Relaxed structures from a DFT study of an O vacancy holding one H in amorphous In-Zn oxide (In:Zn = 1:3)

They can include metastable forms and reference structures, such as a clean host or a free molecule. Learned potentials proposed many of the starting structures, and made any amorphous part.

A periodic cell (HIn18O80Zn54, charge +1), relaxed in HSE06:
153
Lattice="12.3486 0 0 0 12.3486 0 0 0 12.3486" pbc="T T T"
Zn 2.725 0.468 0.066
O 3.734 5.12 0.055
O 6.167 6.793 0.109
O 7.321 10.818 0.12
In -0.001 11.536 0.079
In 5.845 1.719 0.344
In 11.628 2.172 0.339
In 7.128 8.678 0.328
O 7.936 1.324 0.54
O 3.202 2.449 0.597
O 1.001 7.206 0.557
O 11.529 9.778 0.577
O 4.588 12.311 0.59
O 0.897 0.883 0.941
O 0.641 3.833 0.936
O 9.076 8.024 0.929
Zn 12.186 5.728 1.095
Zn 4.572 6.474 1.181
O 3.438 8.107 1.506
Zn 4.21 3.841 1.589
Zn 9.915 4.047 1.559
O 8.187 4.942 1.594
Zn 9.993 9.641 1.654
Zn 7.15 11.059 2.094
Zn 9.078 1.089 2.168
O 10.573 2.336 2.198
O 5.815 2.818 2.15
Zn 1.528 8.175 2.169
O 9.072 11.455 2.213
In 1.703 2.515 2.292
Zn 9.143 6.618 2.283
O 6.68 9.086 2.443
Zn 4.047 12.031 2.435
O 10.822 5.478 2.5
Zn 7.44 3.725 2.878
O 4.869 6.277 3.141
In 4.72 8.589 3.064
O 5.951 12.05 3.196
O 2.712 0.882 3.286
O 3.213 3.808 3.275
O 0.981 9.668 3.271
O 0.578 6.917 3.418
Zn 6.404 1.47 3.522
O 3.856 10.43 3.503
O 11.76 12.34 3.505
O 10.068 9.275 3.567
Zn 1.171 11.716 3.718
O 8.238 1.963 3.776
Zn 11.378 1.805 3.949
Zn 10.252 11.263 3.866
O 8.292 6.964 4.011
Zn 8.119 8.891 4.004
O 0.544 3.088 4.101
In 12.225 5.109 4.108
Zn 3.277 5.64 4.143
Zn 6.449 6.313 4.279
Zn 3.692 2.24 4.422
In 11.896 8.47 4.394
O 7.361 4.599 4.594
Zn 5.288 11.018 4.723
Zn 2.41 9.527 4.771
O 3.783 8.093 4.884
O 5.516 2.074 5.124
O 6.729 9.739 5.243
O 1.788 5.321 5.345
Zn 9.002 5.579 5.303
O 1.75 11.266 5.518
Zn 8.628 1.631 5.711
O 10.85 4.795 5.68
O 9.658 11.222 5.698
O 10.591 1.708 5.76
Zn 1.618 3.421 5.863
O 10.587 7.787 5.905
O 1.003 8.659 5.967
In 6.398 3.685 6.126
Zn 5.237 8.629 6.058
O 6.202 6.897 6.17
O 2.986 2.121 6.272
Zn 2.776 0.177 6.506
Zn 1.558 6.923 6.48
Zn 7.86 10.853 6.45
O 4.587 11.508 6.484
Zn 5.615 0.77 6.554
Zn 10.226 9.48 6.68
O 7.541 0.378 6.873
O 4.757 4.483 6.928
Zn 10.779 12.338 6.885
O 8.094 3.098 7.078
In 11.172 3.153 7.136
Zn 0.909 10.398 7.074
Zn 10.773 6.269 7.161
Zn 7.809 7.576 7.196
O 8.803 5.92 7.3
O 8.493 9.348 7.589
O 0.867 3.34 7.729
In 4.857 6.372 7.744
O 11.408 10.624 7.704
Zn 3.851 3.047 7.853
O 4.585 8.66 7.913
O 2.793 6.438 7.972
O 0.127 6.51 7.984
O 1.696 12.266 8.09
O 5.309 1.685 8.225
Zn 4.974 10.556 8.223
O 11.103 1.307 8.355
H 6.732 7.724 8.509
Zn 1.448 5.1 8.602
O 10.642 4.369 8.74
In 8.59 4.21 8.752
O 1.472 9.415 8.789
Zn 0.014 8.138 8.897
Zn 2.937 8.198 8.89
In 7.157 0.814 8.991
In 0.716 1.4 9.133
O 6.62 11.09 9.197
Zn 8.17 9.921 9.45
Zn 11.009 10.584 9.645
O 8.569 2.16 9.746
O 3.561 3.457 9.75
O 5.405 6.052 9.742
Zn 7.307 6.855 9.731
O 4.028 11.331 9.744
Zn 4.172 1.142 9.762
In 1.999 11.133 9.902
Zn 10.182 0.912 10.032
O 9.269 11.47 10.068
O 11.145 8.687 10.236
O 0.05 11.792 10.326
O 8.297 5.397 10.431
O 2.399 1.142 10.549
O 1.213 5.085 10.547
In 11.423 4.593 10.642
O 0.096 2.658 10.722
Zn 4.916 4.425 10.739
O 8.052 8.405 10.708
O 5.897 0.91 10.763
O 3.035 7.865 10.823
Zn 4.947 7.508 10.936
In 5.6 11.206 11.205
In 2.106 3.28 11.343
Zn 9.653 7.516 11.318
Zn 8.338 2.757 11.592
O 6.393 3.57 11.708
Zn 2.224 6.327 11.665
O 11.071 6.302 11.771
O 5.19 9.262 11.78
Zn 12.064 8.221 11.915
O 10.582 0.483 12.014
O 10.104 3.545 11.991
O 2.084 10.819 12.059
Zn 8.825 11.961 12.072
Zn 7.32 5.226 12.221
Zn 3.224 9.279 12.271

A periodic cell (HIn18O80Zn54, charge +1), relaxed in r2SCAN:
153
Lattice="12.3486 0 0 0 12.3486 0 0 0 12.3486" pbc="T T T"
Zn 2.704 0.551 0.018
O 6.083 6.829 0.12
O 7.344 10.863 0.101
In 0.005 11.544 0.178
In 5.856 1.803 0.259
In 7.115 8.705 0.332
In 11.63 2.263 0.431
O 1.06 7.395 0.421
O 4.59 0.058 0.514
O 7.935 1.403 0.537
O 3.138 2.506 0.601
O 11.486 9.777 0.599
O 0.916 0.936 0.934
O 0.597 3.953 1.122
O 8.99 7.951 1.061
Zn 0.01 5.839 1.156
Zn 4.536 6.468 1.231
Zn 4.107 3.891 1.577
O 8.03 5.086 1.605
O 3.444 8.087 1.568
Zn 9.946 9.609 1.656
Zn 9.691 4.032 1.757
O 5.745 2.856 2.111
Zn 1.471 8.229 2.093
Zn 7.089 11.237 2.075
Zn 9.041 1.125 2.211
O 9.061 11.452 2.164
O 10.563 2.332 2.26
In 1.703 2.5 2.361
O 6.66 9.259 2.401
Zn 4.07 12.14 2.38
Zn 8.957 6.636 2.583
Zn 6.636 4.447 2.744
O 0.144 6.805 3.012
In 4.752 8.73 3.043
O 5.055 5.92 3.135
O 5.928 12.284 3.175
O 2.706 0.846 3.337
O 3.257 3.69 3.332
O 10.181 5.158 3.28
O 0.996 9.561 3.334
O 11.847 12.229 3.378
O 3.838 10.543 3.492
Zn 6.572 1.729 3.569
O 10.039 9.324 3.588
Zn 1.26 11.658 3.764
Zn 11.419 1.681 3.922
Zn 8.036 9.161 3.926
Zn 10.259 11.307 3.865
O 8.417 1.668 3.955
O 0.514 3.032 4.106
In 12.179 5.052 4.128
O 8.109 7.276 4.242
In 11.784 8.375 4.368
Zn 3.8 2.155 4.474
Zn 3.581 5.23 4.534
Zn 6.408 6.402 4.498
O 7.3 4.586 4.58
Zn 5.229 11.241 4.717
Zn 2.45 9.396 4.781
Zn 9.244 4.448 4.935
O 3.99 8.14 4.884
O 5.629 2.161 5.232
O 6.693 9.982 5.205
O 1.712 5.29 5.279
O 1.834 11.155 5.569
O 9.659 11.301 5.72
Zn 8.865 1.383 5.785
O 10.903 1.544 5.79
Zn 1.464 3.347 5.851
O 11.008 4.781 5.884
O 0.959 8.511 5.88
O 10.463 7.775 6.01
Zn 5.422 8.753 6.105
O 2.923 2.119 6.242
O 6.351 7.02 6.332
In 6.552 3.788 6.362
O 4.515 4.675 6.357
Zn 8.355 7.493 6.366
Zn 2.777 0.174 6.546
Zn 1.456 6.782 6.513
Zn 7.873 10.881 6.5
O 8.808 3.246 6.614
O 4.649 11.69 6.559
Zn 5.797 0.877 6.652
Zn 10.217 9.534 6.731
Zn 11.013 12.312 6.912
Zn 0.93 10.248 7.022
O 7.632 0.407 7.111
In 11.07 3.105 7.233
Zn 10.667 6.174 7.328
O 8.422 9.277 7.52
Zn 3.64 3.338 7.643
In 4.853 6.368 7.631
O 11.471 10.608 7.707
O 0.886 3.343 7.793
O 8.716 6.236 7.841
O 4.662 8.691 7.92
O 0.118 6.451 8.024
O 2.8 6.473 7.953
O 1.71 12.304 8.137
O 5.083 1.948 8.215
Zn 4.996 10.58 8.213
O 11.158 1.285 8.44
H 5.741 2.488 8.685
In 8.415 4.152 8.679
Zn 1.531 5.085 8.698
O 1.476 9.376 8.742
O 10.521 4.381 8.82
Zn 2.991 8.222 8.841
Zn 12.345 8.075 8.916
In 0.802 1.536 9.129
In 7.609 0.434 9.249
O 6.626 10.899 9.276
Zn 7.662 6.793 9.394
Zn 8.224 9.743 9.416
O 3.43 3.938 9.519
O 5.695 6.229 9.561
Zn 4.178 1.01 9.711
Zn 11.025 10.603 9.655
O 3.999 11.354 9.726
O 8.675 2.16 9.782
In 1.939 11.087 9.888
O 9.239 11.515 10.002
Zn 10.39 0.957 10.172
O 11.126 8.729 10.169
O 0.035 11.813 10.396
O 2.491 1.373 10.521
O 5.97 0.91 10.63
Zn 4.926 4.613 10.592
O 1.108 5.184 10.619
O 8.476 5.44 10.641
In 11.303 4.644 10.712
O 8.008 8.278 10.665
O 0.072 2.715 10.799
Zn 5.113 7.59 10.834
O 3.174 7.896 10.759
In 5.584 11.218 11.227
In 2.136 3.436 11.336
Zn 8.379 2.861 11.581
O 6.325 3.638 11.578
Zn 2.247 6.435 11.577
Zn 9.391 7.109 11.55
O 5.176 9.301 11.843
Zn 11.904 8.226 11.863
O 11.08 6.316 12.001
O 10.591 0.507 12.091
O 2.114 10.852 12.06
O 10.079 3.618 12.178
Zn 7.261 5.294 12.176
Zn 8.876 11.992 12.234
O 3.695 5.15 12.328
Zn 3.209 9.249 12.273

A periodic cell (HIn18O80Zn54, charge +1), relaxed in HSE06:
153
Lattice="12.3486 0 0 0 12.3486 0 0 0 12.3486" pbc="T T T"
Zn 2.688 0.568 0.012
O 3.72 5.163 -0.001
O 6.091 6.848 0.132
O 7.345 10.864 0.089
In 0.008 11.547 0.144
In 5.899 1.793 0.257
In 7.122 8.715 0.322
In 11.631 2.256 0.435
O 1.052 7.385 0.428
O 4.59 0.098 0.5
O 7.955 1.404 0.529
O 3.064 2.533 0.597
O 11.489 9.795 0.589
O 0.896 0.92 0.939
O 8.978 7.945 1.063
O 0.531 3.953 1.181
Zn 12.338 5.843 1.153
Zn 4.552 6.479 1.258
Zn 4.102 3.865 1.564
O 8.027 5.062 1.616
O 3.448 8.099 1.567
Zn 9.963 9.592 1.658
Zn 9.697 4.014 1.765
O 5.743 2.84 2.1
Zn 1.471 8.204 2.103
Zn 7.1 11.236 2.066
Zn 9.05 1.109 2.215
O 9.067 11.44 2.157
O 10.563 2.312 2.257
In 1.685 2.515 2.359
O 6.654 9.264 2.386
Zn 4.083 12.188 2.376
Zn 8.936 6.614 2.593
Zn 6.626 4.432 2.761
O 0.124 6.795 3.031
In 4.739 8.801 3.009
O 5.066 5.882 3.134
O 5.935 12.283 3.165
O 2.697 0.867 3.322
O 3.244 3.687 3.319
O 10.179 5.143 3.288
O 0.993 9.538 3.342
O 11.852 12.221 3.429
O 3.827 10.584 3.472
Zn 6.567 1.724 3.586
O 10.048 9.312 3.589
Zn 1.273 11.656 3.768
Zn 11.426 1.676 3.931
Zn 8.029 9.147 3.917
Zn 10.262 11.291 3.867
O 8.411 1.646 3.953
O 0.512 3.034 4.108
In 12.174 5.038 4.122
O 8.095 7.272 4.248
In 11.786 8.364 4.371
Zn 3.784 2.168 4.475
Zn 3.572 5.211 4.527
Zn 6.399 6.391 4.511
O 7.298 4.577 4.599
Zn 5.227 11.243 4.71
O 4.016 8.175 4.835
Zn 2.443 9.389 4.779
Zn 9.25 4.444 4.948
O 5.622 2.175 5.239
O 6.69 9.985 5.197
O 1.703 5.289 5.27
O 1.846 11.147 5.575
O 9.657 11.303 5.722
Zn 8.871 1.396 5.786
O 10.909 1.553 5.802
Zn 1.45 3.35 5.857
O 11.033 4.781 5.888
O 0.959 8.498 5.877
O 10.47 7.788 6.006
Zn 5.421 8.745 6.094
O 2.913 2.125 6.242
O 6.335 7.013 6.344
In 6.543 3.801 6.377
O 4.508 4.688 6.361
Zn 8.342 7.495 6.388
Zn 1.45 6.768 6.517
Zn 7.87 10.889 6.488
Zn 2.78 0.173 6.55
O 8.851 3.25 6.615
O 4.659 11.698 6.554
Zn 5.793 0.892 6.659
Zn 10.205 9.545 6.727
Zn 11.022 12.315 6.908
Zn 0.938 10.229 7.013
O 7.625 0.411 7.117
In 11.067 3.11 7.241
Zn 10.675 6.183 7.311
O 8.415 9.284 7.516
Zn 3.649 3.337 7.64
In 4.847 6.366 7.639
O 11.484 10.604 7.69
O 0.879 3.345 7.802
O 8.728 6.234 7.851
O 4.659 8.697 7.907
O 0.115 6.461 8.035
O 2.802 6.471 7.955
O 1.727 12.326 8.149
O 5.08 1.948 8.225
Zn 4.992 10.583 8.215
O 11.172 1.289 8.44
In 8.417 4.145 8.649
H 5.743 2.497 8.668
Zn 1.512 5.096 8.706
O 1.503 9.388 8.741
O 10.515 4.361 8.843
Zn 3.003 8.217 8.849
Zn 0.017 8.098 8.91
In 0.798 1.538 9.128
In 7.608 0.429 9.243
O 6.622 10.907 9.279
Zn 7.658 6.769 9.407
Zn 8.211 9.743 9.415
O 3.436 3.931 9.526
O 5.685 6.231 9.559
Zn 11.036 10.615 9.639
Zn 4.191 1.005 9.721
O 4.003 11.355 9.735
O 8.663 2.153 9.77
In 1.947 11.1 9.876
O 9.239 11.52 9.987
Zn 10.377 0.971 10.159
O 11.153 8.749 10.162
O 0.049 11.817 10.381
O 2.495 1.377 10.511
O 5.988 0.9 10.633
Zn 4.928 4.614 10.598
O 1.115 5.171 10.635
In 11.311 4.63 10.718
O 8.453 5.423 10.657
O 8.003 8.272 10.663
O 0.084 2.714 10.807
O 3.18 7.881 10.765
Zn 5.116 7.586 10.853
In 5.587 11.222 11.225
In 2.143 3.424 11.295
Zn 8.391 2.872 11.562
O 6.32 3.628 11.589
Zn 2.259 6.421 11.606
Zn 9.37 7.077 11.563
O 5.183 9.315 11.844
Zn 11.899 8.231 11.864
O 11.081 6.314 11.976
O 2.113 10.855 12.038
O 10.602 0.509 12.072
O 10.091 3.612 12.176
Zn 7.238 5.289 12.198
Zn 8.881 11.996 12.222
Zn 3.211 9.251 12.254

A periodic cell (HIn18O80Zn54, charge +1), relaxed in r2SCAN:
153
Lattice="12.3486 0 0 0 12.3486 0 0 0 12.3486" pbc="T T T"
O 6.032 6.818 0.105
O 7.354 10.847 0.102
In 0.029 11.62 0.232
In 5.766 1.823 0.285
O 3.435 5.21 0.282
In 7.107 8.698 0.328
O 3.608 2.5 0.382
O 1.011 7.445 0.448
In 11.629 2.326 0.488
O 4.561 12.324 0.522
O 7.868 1.325 0.589
O 11.507 9.835 0.634
O 1.014 1.071 0.901
O 9 7.956 1.077
Zn 12.342 5.868 1.18
Zn 4.496 6.502 1.263
O 0.439 3.979 1.44
O 7.998 5.137 1.565
O 3.421 8.144 1.59
Zn 4.037 3.889 1.689
Zn 9.942 9.646 1.65
Zn 9.639 4.043 1.799
Zn 7.061 11.253 2.045
O 5.748 2.895 2.149
Zn 1.46 8.253 2.12
Zn 9.027 1.074 2.216
O 10.506 2.332 2.296
O 9.023 11.412 2.252
O 6.64 9.253 2.394
Zn 4.026 12.084 2.363
In 1.595 2.478 2.495
Zn 8.929 6.656 2.598
Zn 6.641 4.479 2.72
O 0.136 6.798 3.052
In 4.74 8.751 3.067
O 4.992 5.9 3.16
O 5.89 12.271 3.161
O 2.677 0.818 3.336
O 10.132 5.179 3.31
O 3.187 3.613 3.397
O 0.979 9.578 3.364
O 11.827 12.255 3.37
Zn 6.551 1.714 3.532
O 10.04 9.292 3.576
O 3.817 10.544 3.552
Zn 1.222 11.65 3.798
Zn 8.035 9.192 3.904
Zn 10.263 11.278 3.888
O 8.384 1.674 3.958
Zn 11.304 1.678 3.969
In 12.148 4.996 4.092
O 0.451 2.974 4.243
O 8.056 7.299 4.244
In 11.768 8.366 4.374
Zn 3.788 2.067 4.495
Zn 3.542 5.228 4.513
Zn 6.356 6.412 4.499
O 7.273 4.611 4.561
Zn 5.25 11.258 4.73
Zn 2.442 9.415 4.809
O 3.973 8.131 4.9
Zn 9.199 4.463 4.958
O 5.615 2.069 5.234
O 6.699 9.976 5.222
O 1.696 5.282 5.286
O 1.798 11.174 5.604
O 9.694 11.199 5.746
Zn 8.758 1.417 5.801
O 10.748 1.557 5.813
Zn 1.469 3.357 5.913
O 10.967 4.717 5.889
O 0.94 8.525 5.893
O 10.451 7.757 6.003
Zn 5.41 8.764 6.115
O 2.909 2.099 6.262
In 6.509 3.711 6.279
O 4.57 4.641 6.32
O 6.318 7.015 6.338
Zn 8.337 7.487 6.31
Zn 1.437 6.798 6.489
Zn 7.893 10.837 6.536
Zn 2.786 0.149 6.598
O 4.636 11.634 6.573
Zn 5.789 0.821 6.725
O 8.59 3.294 6.654
Zn 10.223 9.485 6.797
Zn 10.926 12.295 6.938
Zn 0.9 10.257 7.039
O 7.662 0.366 7.114
In 11.056 3.073 7.27
Zn 10.66 6.152 7.289
Zn 3.783 3.216 7.61
In 4.781 6.354 7.577
O 8.418 9.238 7.595
O 0.868 3.367 7.829
O 8.728 6.237 7.782
O 11.46 10.595 7.763
O 4.593 8.675 7.906
O 2.752 6.438 7.953
O 0.076 6.507 8.032
O 5.251 1.937 8.223
Zn 4.99 10.54 8.245
O 1.756 12.336 8.21
O 11.184 1.25 8.406
Zn 1.383 5.124 8.649
O 1.467 9.37 8.743
In 8.395 4.231 8.778
O 10.506 4.405 8.809
Zn 12.27 8.146 8.904
Zn 2.952 8.187 8.867
In 0.811 1.567 9.195
In 7.593 0.506 9.253
Zn 7.936 7.061 9.316
O 6.615 10.946 9.278
O 4.059 4.091 9.363
O 5.859 6.577 9.43
Zn 4.198 0.941 9.527
Zn 8.253 9.862 9.483
Zn 5.918 3.363 9.562
Zn 11.018 10.729 9.709
O 8.736 2.156 9.844
H 5.898 5.68 9.801
O 3.98 11.333 9.752
In 1.916 11.053 9.907
O 9.226 11.581 10.057
O 11.129 8.834 10.195
Zn 10.482 1.176 10.259
O 2.59 1.616 10.421
O 0.068 11.899 10.44
O 5.943 0.933 10.648
O 1.285 4.958 10.601
O 8.458 5.601 10.632
O 12.03 2.56 10.732
In 11.327 4.579 10.717
O 8.084 8.384 10.72
O 3.115 7.865 10.79
Zn 5.033 7.599 10.906
In 2.947 3.669 11.108
In 5.585 11.237 11.245
O 6.489 3.542 11.473
Zn 2.146 6.419 11.632
Zn 9.411 7.076 11.639
Zn 8.397 2.774 11.684
O 11.165 6.299 11.923
Zn 11.896 8.3 11.866
O 5.152 9.317 11.855
Zn 7.192 5.272 12.112
O 2.098 10.895 12.069
O 10.601 0.506 12.217
O 10.033 3.669 12.239
Zn 8.874 11.994 12.162
Zn 2.756 0.689 12.279
Zn 3.19 9.291 12.295

A periodic cell (HIn18O80Zn54, charge +1), relaxed in HSE06:
153
Lattice="12.3486 0 0 0 12.3486 0 0 0 12.3486" pbc="T T T"
O 6.036 6.828 0.116
O 7.354 10.841 0.088
In 0.037 11.615 0.192
In 5.773 1.819 0.279
O 3.449 5.211 0.288
In 7.113 8.703 0.317
O 3.635 2.507 0.355
In 11.627 2.309 0.485
O 1.007 7.42 0.462
O 4.559 12.332 0.513
O 7.866 1.308 0.588
O 11.521 9.848 0.642
O 1.005 1.054 0.909
O 8.993 7.957 1.08
Zn 12.344 5.845 1.186
Zn 4.497 6.508 1.277
O 0.444 3.949 1.42
O 8 5.124 1.57
O 3.426 8.161 1.583
Zn 4.035 3.869 1.686
Zn 9.956 9.642 1.657
Zn 9.644 4.028 1.804
Zn 7.067 11.259 2.026
O 5.751 2.88 2.145
Zn 1.463 8.238 2.124
Zn 9.037 1.061 2.21
O 10.515 2.317 2.291
O 9.024 11.4 2.256
O 6.633 9.258 2.377
Zn 4.031 12.122 2.363
In 1.567 2.474 2.508
Zn 8.913 6.64 2.605
Zn 6.631 4.471 2.716
In 4.731 8.816 3.032
O 0.123 6.781 3.07
O 4.992 5.87 3.152
O 5.893 12.27 3.153
O 2.665 0.835 3.33
O 10.133 5.162 3.32
O 3.164 3.608 3.381
O 0.978 9.562 3.369
O 11.827 12.263 3.446
Zn 6.555 1.706 3.537
O 3.803 10.577 3.541
O 10.053 9.289 3.584
Zn 1.226 11.645 3.812
Zn 8.028 9.188 3.889
Zn 10.258 11.273 3.894
O 8.389 1.66 3.955
Zn 11.293 1.689 3.99
In 12.133 5.002 4.121
O 0.437 2.993 4.242
O 8.047 7.305 4.247
In 11.773 8.36 4.371
Zn 3.778 2.082 4.495
Zn 3.533 5.216 4.494
Zn 6.348 6.413 4.497
O 7.267 4.617 4.553
Zn 5.249 11.262 4.723
Zn 2.444 9.411 4.801
O 4.002 8.157 4.85
Zn 9.196 4.455 4.964
O 5.612 2.077 5.236
O 6.698 9.984 5.212
O 1.695 5.284 5.283
O 1.805 11.164 5.618
Zn 8.752 1.431 5.806
O 10.735 1.589 5.84
O 9.687 11.222 5.755
Zn 1.464 3.363 5.915
O 10.97 4.719 5.907
O 0.947 8.506 5.878
O 10.465 7.775 6
Zn 5.412 8.762 6.1
O 2.905 2.11 6.257
In 6.506 3.72 6.255
O 4.585 4.647 6.328
O 6.305 7.011 6.337
Zn 8.327 7.498 6.326
Zn 1.436 6.787 6.501
Zn 7.886 10.854 6.524
Zn 2.784 0.151 6.6
O 8.564 3.313 6.637
O 4.642 11.642 6.567
Zn 5.78 0.836 6.739
Zn 10.208 9.506 6.785
Zn 10.936 12.307 6.939
Zn 0.898 10.213 7.019
O 7.651 0.377 7.124
In 11.065 3.084 7.292
Zn 10.662 6.171 7.282
Zn 3.799 3.221 7.611
In 4.782 6.359 7.574
O 8.411 9.252 7.582
O 11.473 10.593 7.747
O 0.864 3.376 7.833
O 8.736 6.249 7.792
O 4.596 8.682 7.89
O 2.763 6.44 7.951
O 0.076 6.511 8.041
O 1.804 0.04 8.242
O 5.223 1.93 8.233
Zn 4.982 10.549 8.246
O 11.214 1.259 8.407
Zn 1.379 5.133 8.669
O 1.489 9.38 8.739
In 8.384 4.238 8.762
O 10.489 4.387 8.829
Zn 2.97 8.19 8.868
Zn 12.298 8.154 8.914
In 0.82 1.591 9.204
In 7.598 0.493 9.255
Zn 7.918 7.03 9.339
O 6.61 10.953 9.28
O 4.069 4.095 9.377
O 5.84 6.563 9.427
Zn 4.18 0.932 9.541
Zn 8.235 9.854 9.477
Zn 5.923 3.342 9.569
Zn 11.025 10.721 9.694
O 8.736 2.127 9.843
H 5.849 5.662 9.78
O 3.98 11.325 9.764
In 1.916 11.067 9.889
O 9.227 11.566 10.044
Zn 10.491 1.18 10.25
O 11.159 8.834 10.205
O 2.581 1.642 10.431
O 0.072 11.897 10.422
O 5.95 0.926 10.647
O 1.294 4.949 10.612
O 8.458 5.595 10.648
O 12.029 2.563 10.738
In 11.307 4.564 10.73
O 8.08 8.378 10.718
O 3.123 7.856 10.788
Zn 5.04 7.593 10.919
In 2.963 3.682 11.109
In 5.587 11.242 11.244
O 6.497 3.53 11.486
Zn 2.157 6.414 11.644
Zn 8.395 2.758 11.674
Zn 9.405 7.058 11.655
O 5.163 9.325 11.846
O 11.166 6.28 11.924
Zn 11.898 8.299 11.886
O 2.091 10.89 12.04
Zn 7.181 5.267 12.12
Zn 8.871 11.997 12.134
O 10.612 0.495 12.209
O 10.035 3.648 12.242
Zn 2.751 0.711 12.276
Zn 3.2 9.296 12.269
